Relaxed crystal structures

Li6TlNbO6 (R-3m), relaxed in r2SCAN:
{"group": "R-3m", "cell": {"a": 8.239, "c": 7.259}, "sites": [["Li", "18f", 0.3447, 0, 0], ["Tl", "3b", 0, 0, 0.5], ["Nb", "3a", 0, 0, 0], ["O", "18h", 0.1183, 0.8817, 0.1516]]}

Li3NbO4 (P63mc), relaxed in PBEsol:
{"group": "P6_3mc", "cell": {"a": 6.495, "c": 4.855}, "sites": [["Li", "6c", 0.1605, 0.8395, 0.496], ["Nb", "2b", "1/3", "2/3", 0.0043], ["O", "2b", "1/3", "2/3", 0.3865], ["O", "6c", 0.175, 0.825, 0.8978]]}

LiNbO2 (P-6m2), relaxed in r2SCAN:
{"group": "P-6m2", "cell": {"a": 2.9, "c": 5.376}, "sites": [["Nb", "1a", 0, 0, 0], ["O", "2h", "1/3", "2/3", 0.2459], ["Li", "1f", "2/3", "1/3", 0.5]]}

Li2AgNbO4 (I-42m), relaxed in r2SCAN:
{"group": "I-42m", "cell": {"a": 4.962, "c": 8.26}, "sites": [["Ag", "2b", 0, 0, 0.5], ["Li", "4d", 0, 0.5, 0.25], ["Nb", "2a", 0, 0, 0], ["O", "8i", 0.2117, 0.2117, 0.1349]]}

Li3NbO4 (P-3m1), relaxed in r2SCAN:
{"group": "P-3m1", "cell": {"a": 6.447, "c": 5.242}, "sites": [["Li", "6i", 0.1678, 0.3356, 0.821], ["Nb", "2d", "1/3", "2/3", 0.3232], ["O", "2d", "1/3", "2/3", 0.6799], ["O", "6i", 0.1772, 0.3544, 0.2071]]}

Li3NbO4 (P21/m), relaxed in r2SCAN:
{"group": "P2_1/m", "cell": {"a": 5.552, "b": 6.451, "c": 5.245, "beta": 89.5}, "sites": [["Li", "4f", 0.3293, 0.0042, 0.1754], ["Li", "2e", 0.8347, 0.25, 0.1785], ["Nb", "2e", 0.8295, 0.75, 0.3267], ["O", "2e", 0.1434, 0.75, 0.2071], ["O", "2e", 0.1659, 0.25, 0.317], ["O", "4f", 0.6742, 0.9841, 0.2095]]}

Li3NbO4 (P63/mmc), relaxed in LDA:
{"group": "P6_3/mmc", "cell": {"a": 6.729, "c": 4.047}, "sites": [["Li", "6h", 0.843, 0.686, 0.25], ["Nb", "2c", "1/3", "2/3", 0.25], ["O", "2d", "1/3", "2/3", 0.75], ["O", "6h", 0.1741, 0.3482, 0.25]]}

Li3NbO4 (P63/mmc), relaxed in r2SCAN:
{"group": "P6_3/mmc", "cell": {"a": 6.84, "c": 4.101}, "sites": [["Li", "6h", 0.8423, 0.6846, 0.25], ["Nb", "2c", "1/3", "2/3", 0.25], ["O", "2d", "1/3", "2/3", 0.75], ["O", "6h", 0.1758, 0.3516, 0.25]]}

Li3NbO4 (P-3m1), relaxed in PBEsol:
{"group": "P-3m1", "cell": {"a": 6.449, "c": 5.235}, "sites": [["Li", "6i", 0.1682, 0.3364, 0.8197], ["Nb", "2d", "1/3", "2/3", 0.3225], ["O", "2d", "1/3", "2/3", 0.6793], ["O", "6i", 0.1773, 0.3546, 0.2068]]}
